Relaxed crystal structures

Li2AgBi (F-43m), relaxed in r2SCAN:
{"group": "F-43m", "cell": {"a": 6.792}, "sites": [["Bi", "4a", 0, 0, 0], ["Ag", "4c", 0.25, 0.25, 0.25], ["Li", "4b", 0.5, 0.5, 0.5], ["Li", "4d", 0.75, 0.75, 0.75]]}

KLi2Bi (Fm-3m), relaxed in r2SCAN:
{"group": "Fm-3m", "cell": {"a": 7.337}, "sites": [["K", "4a", 0, 0, 0], ["Li", "8c", 0.25, 0.25, 0.25], ["Bi", "4b", 0.5, 0.5, 0.5]]}

RbLi2Bi (Fm-3m), relaxed in r2SCAN:
{"group": "Fm-3m", "cell": {"a": 7.549}, "sites": [["Rb", "4a", 0, 0, 0], ["Li", "8c", 0.25, 0.25, 0.25], ["Bi", "4b", 0.5, 0.5, 0.5]]}

CsK2Bi (Fm-3m), relaxed in r2SCAN:
{"group": "Fm-3m", "cell": {"a": 8.788}, "sites": [["Cs", "4a", 0, 0, 0], ["K", "8c", 0.25, 0.25, 0.25], ["Bi", "4b", 0.5, 0.5, 0.5]]}

Ba2AgBi (Fm-3m), relaxed in r2SCAN:
{"group": "Fm-3m", "cell": {"a": 8.42}, "sites": [["Ag", "4a", 0, 0, 0], ["Ba", "8c", 0.25, 0.25, 0.25], ["Bi", "4b", 0.5, 0.5, 0.5]]}

CsLi2Bi (R-3m), relaxed in r2SCAN:
{"group": "R-3m", "cell": {"a": 4.917, "c": 19.712}, "sites": [["Bi", "3a", 0, 0, 0], ["Cs", "3b", 0, 0, 0.5], ["Li", "6c", 0, 0, 0.319]]}

KLi2Bi (R-3m), relaxed in r2SCAN:
{"group": "R-3m", "cell": {"a": 4.852, "c": 17.371}, "sites": [["Bi", "3a", 0, 0, 0], ["K", "3b", 0, 0, 0.5], ["Li", "6c", 0, 0, 0.309]]}

K2LiBi (P6/mmm), relaxed in r2SCAN:
{"group": "P6/mmm", "cell": {"a": 6.342, "c": 5.369}, "sites": [["Bi", "1a", 0, 0, 0], ["Li", "1b", 0, 0, 0.5], ["K", "2c", "1/3", "2/3", 0]]}

Cs2KBi (F-43m), relaxed in r2SCAN:
{"group": "F-43m", "cell": {"a": 9.099}, "sites": [["Bi", "4a", 0, 0, 0], ["Cs", "4b", 0.5, 0.5, 0.5], ["Cs", "4c", 0.25, 0.25, 0.25], ["K", "4d", 0.75, 0.75, 0.75]]}
